Relaxed structures from a DFT study of amorphous WSi2; melt-quenched

They can include metastable forms, forms that only their symmetry keeps from distorting, and reference structures, such as a clean host or a free molecule. Many lattices were held, and may come from another functional. Learned potentials proposed many of the starting structures, and made any amorphous part.

A cell of the glass (94 Si and 47 W atoms), relaxed in PBEsol with its volume free:
141
Lattice="12.8017 0 0 0 12.8017 0 0 0 12.8017" pbc="T T T"
Si 1.058 6.17 0.034
Si 9.833 6.511 0.163
Si 11.011 8.919 0.206
Si 4.641 9.756 0.308
Si 2.132 1.412 0.463
Si 12.144 0.827 0.607
Si 7.567 12.286 0.563
Si 4.118 5.261 0.657
W 3.294 11.835 0.697
Si 6.752 5.125 0.783
W 5.316 3.063 1.093
W 2.019 3.96 1.122
W 9.663 0.782 1.223
Si 8.095 2.868 1.161
W 11.676 5.227 1.207
W 5.4 7.468 1.171
Si 10.993 2.87 1.321
Si 8.896 8.609 1.255
Si 12.389 10.626 1.308
W 0.047 8.078 1.634
Si 2.106 9.539 1.633
W 2.55 6.996 1.826
W 5.641 11.554 1.916
Si 9.988 11.191 2.173
Si 6.464 1.207 2.321
W 3.843 1.157 2.376
Si 6.61 9.296 2.407
W 1.095 12.48 2.364
Si 7.518 6.638 2.472
Si 1.497 2.059 2.807
Si 5.179 5.582 2.796
Si 4.069 8.661 2.934
Si 11.516 0.242 2.953
Si 12.612 3.621 2.985
Si 9.777 4.962 3.019
W 7.301 4.164 3.149
Si 11.403 6.774 3.125
Si 8.059 12.33 3.065
Si 9.04 2.041 3.305
Si 10.246 8.794 3.283
W 3.325 11.042 3.291
Si 2.718 4.123 3.603
W 0.768 5.8 3.815
W 11.869 10.568 3.75
Si 5.331 2.62 3.96
W 1.407 8.625 4.017
Si 7.977 8.415 4.078
Si 5.135 0.071 4.22
Si 3.213 6.601 4.256
Si 5.578 10.413 4.473
Si 2.215 0.607 4.631
Si 11.346 2.179 4.613
Si 1.353 11.05 4.735
W 7.327 1.288 4.873
Si 8.037 5.785 4.922
W 4.781 4.791 5.058
Si 10.161 11.878 5.1
W 1.001 2.875 5.193
W 9.45 3.664 5.186
Si 7.909 11.195 5.184
W 12.493 0.077 5.414
W 10.506 6.447 5.356
Si 12.059 8.442 5.381
W 3.633 8.972 5.39
Si 5.398 7.267 5.535
Si 3.434 2.727 5.666
Si 11.865 4.453 5.785
W 9.614 9.391 5.783
W 3.64 11.698 5.871
Si 1.387 7.02 5.978
Si 6.929 3.582 6.083
Si 2.329 4.802 6.174
Si 7.675 7.836 6.326
Si 11.873 10.581 6.5
W 6.124 12.125 6.53
Si 8.991 1.878 6.853
Si 4.295 1.114 7.081
W 11.582 2.352 7.181
Si 1.503 11.489 7.239
Si 10.449 0.044 7.336
Si 1.037 1.282 7.267
Si 5.614 5.5 7.269
W 8.23 5.662 7.448
Si 12.135 6.525 7.411
Si 3.342 7.738 7.484
W 0.757 8.906 7.541
Si 7.395 10.039 7.455
Si 4.816 10.116 7.485
Si 9.886 7.496 7.561
W 6.71 1.493 7.819
W 5.907 7.927 8.039
Si 10.378 4.349 8.08
W 1.742 6.007 8.276
Si 9.748 9.842 8.301
Si 0.909 3.607 8.48
Si 5.097 3.239 8.728
Si 7.688 3.622 8.739
W 3.707 12.03 8.716
Si 2.794 1.947 8.909
Si 2.691 9.688 8.879
Si 12.202 10.677 8.968
Si 6.406 11.845 9.003
Si 11.865 0.779 9.163
Si 11.598 8.222 9.156
Si 7.894 7.177 9.503
Si 8.339 1.07 9.615
W 6.051 5.381 9.719
Si 12.477 5.527 9.655
W 10.055 11.916 9.714
Si 1.357 11.87 9.839
Si 3.379 4.869 9.892
W 3.695 7.428 9.892
Si 1.202 7.897 9.954
W 7.818 9.703 9.977
Si 5.512 1.212 10.154
W 11.818 3.092 10.153
Si 9.388 3.131 10.459
Si 5.441 9.129 10.474
Si 0.676 1.273 10.848
W 3.079 0.616 11.007
Si 9.634 8.349 11.088
Si 7.944 12.015 11.06
W 2.989 10.255 11.24
Si 5.658 3.449 11.36
Si 7.868 4.562 11.36
Si 11.628 11.253 11.42
W 5.427 11.578 11.355
Si 10.213 1.069 11.475
W 12.076 7.3 11.517
Si 11.167 4.92 11.595
Si 3.215 3.154 11.728
Si 5.149 6.601 11.653
W 7.361 1.616 11.99
W 7.637 6.977 12.02
Si 0.748 9.36 12.121
Si 3.186 7.911 12.349
W 0.904 11.963 12.379
Si 0.031 3.258 12.521
W 9.484 10.75 12.55
Si 4.927 0.861 12.799
W 7.106 9.745 12.768

A cell of the glass (94 Si and 47 W atoms), relaxed in PBEsol with its volume free:
141
Lattice="12.7477 0 0 0 12.7477 0 0 0 12.7477" pbc="T T T"
W 11.525 2.35 0.056
W 9.983 10.685 0.122
Si 11.51 5.613 0.272
Si 8.792 6.892 0.33
Si 7.648 11.663 0.368
W 1.42 1.842 0.539
Si 0.78 4.351 0.464
W 11.184 8.035 0.625
W 6.369 1.072 0.876
W 9.4 4.266 0.864
Si 10.805 0.228 1.004
W 6.176 7.249 0.969
Si 6.956 3.418 1.274
Si 5.18 5.042 1.262
Si 5.482 11.102 1.38
Si 2.852 10.111 1.457
W 3.515 12.564 1.604
Si 3.374 6.93 1.663
Si 0.603 9.044 1.671
Si 0.925 12.357 1.669
W 2.852 4.45 1.974
Si 4.092 2.175 2.204
W 11.692 10.985 2.232
W 9.137 1.63 2.337
Si 9.748 9.175 2.272
Si 11.273 3.533 2.428
Si 10.14 6.219 2.448
Si 9.066 11.773 2.374
Si 8.004 7.403 2.636
W 7.278 9.753 2.566
W 12.142 1.25 2.956
Si 0.581 5.179 3.036
Si 5.075 8.541 3.024
Si 8.38 3.968 3.127
Si 1.673 2.441 3.215
Si 5.447 12.74 3.291
Si 6.021 6.157 3.36
W 2.57 8.775 3.435
W 6.346 2.253 3.479
Si 4.715 4.184 3.711
Si 3.253 11.283 3.744
Si 0.345 7.51 3.836
Si 2.744 6.358 3.925
Si 0.83 10.507 3.859
Si 11.285 9.253 4.144
Si 1.32 0.184 4.263
Si 7.945 0.596 4.277
Si 10.21 2.29 4.407
Si 8.747 10.441 4.515
W 10.303 12.41 4.5
W 3.587 1.091 4.625
Si 6.336 11.012 4.586
W 8.336 5.961 4.654
Si 10.844 5.714 4.772
Si 6.903 8.159 4.809
W 12.356 3.647 4.866
W 2.439 4.133 4.927
Si 7.442 3.671 5.3
W 4.417 7.464 5.471
Si 12.142 1.038 5.593
Si 12.233 11.253 5.582
Si 0.583 5.875 5.703
Si 6.097 1.019 5.795
Si 6.128 5.639 5.838
Si 2.755 9.401 5.847
W 5.102 3.23 5.971
Si 1.542 2.217 6.225
Si 9.541 7.493 6.182
W 9.791 3.793 6.299
Si 5.248 9.685 6.277
Si 3.096 11.785 6.272
W 10.331 9.862 6.437
W 7.894 12.196 6.474
Si 11.925 7.867 6.596
Si 7.834 9.419 6.592
Si 9.79 1.179 6.655
Si 2.698 6.12 6.809
Si 3.842 1.334 7.223
Si 12.004 4.471 7.3
W 7.806 2.67 7.543
Si 3.114 3.755 7.46
W 8.179 5.673 7.465
Si 0.834 12.723 7.487
Si 1.578 8.916 7.811
Si 12.461 10.474 7.859
W 11.823 2.022 7.979
W 4.923 5.453 7.96
Si 4.368 7.983 8.098
Si 4.683 11.574 8.08
Si 10.662 6.348 8.203
W 0.559 6.558 8.224
Si 5.532 2.889 8.447
Si 8.732 10.875 8.385
Si 6.753 0.571 8.511
W 6.416 9.743 8.546
Si 6.626 7.18 8.633
W 8.957 8.31 8.693
W 1.945 1.922 8.77
W 9.825 4.037 8.993
W 9.183 0.477 9.074
Si 0.717 3.948 9.051
Si 11.721 12.58 9.324
Si 2.824 6.056 9.416
Si 12.645 8.561 9.602
Si 2.971 10.784 9.575
W 4.585 0.879 9.651
W 10.793 10.327 9.673
W 6.774 4.744 9.868
Si 1.4 12.411 9.863
Si 8.818 6.163 9.991
Si 8.092 2.625 10.115
W 4.019 3.916 10.217
W 2.44 8.422 10.157
Si 10.774 2.144 10.32
Si 4.959 8.933 10.333
Si 5.709 11.356 10.372
W 11.195 6.722 10.623
Si 0.548 5.425 10.756
W 8.122 10.639 10.832
Si 0.342 1.786 10.863
W 7.13 7.768 10.974
Si 2.778 1.832 11.118
W 7.259 0.556 11.163
Si 10.399 4.31 11.39
Si 5.194 6.089 11.422
Si 9.562 8.584 11.378
Si 9.851 12.699 11.375
Si 5.832 2.704 11.488
Si 11.92 9.699 11.739
W 12.481 12.148 11.858
W 2.646 5.933 12.035
W 3.915 10.494 12.041
Si 4.722 0.167 12.053
Si 0.668 7.548 12.085
Si 1.489 9.999 12.053
Si 2.193 12.387 12.213
Si 7.408 5.179 12.253
Si 4.008 8.064 12.468
Si 8.75 1.974 12.648
Si 3.374 3.531 12.563
Si 6.413 9.538 12.561

A cell of the glass (94 Si and 47 W atoms), relaxed in PBEsol with its volume free:
141
Lattice="12.7939 0 0 0 12.7939 0 0 0 12.7939" pbc="T T T"
Si 9.435 8.969 0.043
Si 7.179 8.174 0.12
Si 5.23 10.195 0.1
Si 9.299 12.535 0.165
Si 11.73 10.262 0.283
Si 1.222 12.402 0.336
W 7.704 10.691 0.47
W 0.69 2.308 0.61
Si 9.734 3.998 0.766
W 3.005 6.524 0.941
Si 11.101 7.511 0.955
Si 4.27 4.358 1.124
Si 2.973 1.123 1.184
W 8.436 1.975 1.399
Si 11.157 1.68 1.688
W 0.468 6.258 1.828
Si 8.137 5.941 1.892
W 5.868 6.907 1.913
W 6.491 3.925 1.997
Si 1.443 8.515 1.967
W 3.9 9.031 2.026
Si 6.226 9.494 2.149
Si 11.304 11.948 2.072
Si 7.73 12.514 2.13
Si 12.286 3.857 2.221
Si 9.683 10.178 2.173
Si 0.705 11.047 2.3
W 10.487 5.683 2.536
Si 3.34 11.327 2.7
Si 0.407 0.73 2.767
Si 6.241 1.577 2.874
Si 2.024 2.544 2.891
Si 2.385 4.879 2.97
Si 8.751 3.833 3.107
Si 3.861 6.831 3.277
Si 7.623 8.004 3.325
Si 12.009 7.562 3.55
W 3.872 0.804 3.644
Si 4.553 3.323 3.629
W 7.718 10.573 3.688
Si 9.966 1.581 3.768
Si 5.679 11.94 4.038
Si 6.106 5.443 4.062
W 1.661 9.633 4.141
W 0.119 5.248 4.236
W 9.878 8.632 4.158
W 10.193 11.744 4.427
Si 1.684 7.11 4.506
Si 12.047 10.074 4.549
Si 8.089 0.082 4.682
Si 12.293 2.839 4.674
Si 9.301 6.283 4.728
W 5.492 7.875 4.844
Si 2.446 11.88 4.982
W 1.357 1.322 5.053
W 10.138 3.976 5.146
Si 12.191 12.737 5.204
W 3.521 5.332 5.27
Si 3.876 9.786 5.298
W 6.229 1.347 5.418
Si 5.744 3.829 5.846
Si 7.846 8.008 5.783
Si 6.281 10.115 5.823
Si 8.052 2.923 5.937
W 3.748 2.407 6.029
W 12.582 7.956 5.954
Si 1.481 3.774 6.066
W 7.405 5.591 6.324
W 4.606 12.068 6.348
W 8.767 10.25 6.399
Si 11.976 5.379 6.552
W 2.708 7.892 6.616
Si 1.179 10.032 6.642
Si 10.323 8.347 6.654
Si 9.699 12.628 6.941
W 11.509 10.875 7.027
Si 7.113 12.252 6.96
Si 10.211 2.369 7.085
Si 5.168 6.76 7.065
Si 0.291 0.156 7.412
Si 2.642 0.613 7.361
Si 9.613 5.119 7.383
Si 2.725 5.52 7.608
W 4.771 9.289 7.777
Si 5.455 1.582 7.858
Si 0.871 6.909 8.015
W 4.88 4.401 8.061
W 8.002 1.478 8.178
Si 7.125 9.978 8.236
Si 12.243 2.19 8.28
Si 2.725 2.875 8.315
W 8.572 7.56 8.285
Si 7.34 3.984 8.368
Si 12.282 9 8.391
Si 3.43 11.377 8.435
W 0.629 4.372 8.512
W 11.216 6.779 8.552
Si 9.728 9.926 8.696
Si 2.433 8.956 8.865
W 0.985 11.012 9.021
W 5.852 12.027 9.169
Si 9.621 3.247 9.33
W 4.077 6.852 9.381
Si 11.358 11.732 9.372
Si 6.397 8.08 9.669
Si 8.58 12.497 9.841
Si 9.261 5.696 9.916
W 2.912 0.687 9.975
Si 4.538 2.792 9.993
Si 11.071 1.124 10.063
Si 2.395 4.944 10.14
Si 11.651 4.71 10.195
W 6.698 5.698 10.226
Si 6.634 1.383 10.282
Si 4.546 9.506 10.287
Si 1.177 2.616 10.401
Si 9.525 8.208 10.487
Si 0.57 0.133 10.653
Si 12.349 9.714 10.801
Si 7.304 10.621 10.769
Si 11.611 6.992 11.049
W 9.895 10.663 11.099
Si 2.354 7.282 11.165
W 8.99 1.722 11.308
Si 2.217 11.131 11.259
Si 4.507 11.811 11.285
Si 4.501 5.203 11.365
Si 8.302 4.077 11.514
Si 11.318 2.776 11.985
W 3.087 3.194 12.037
W 4.857 7.734 12.042
Si 4.465 1.129 12.201
W 6.095 3.113 12.162
W 9.194 6.37 12.373
W 11.602 0.266 12.466
Si 1.378 4.923 12.539
W 0.437 8.07 12.54
Si 6.968 0.508 12.613
W 11.779 5.1 12.73
Si 6.691 5.603 12.74
Si 2.699 9.172 12.668
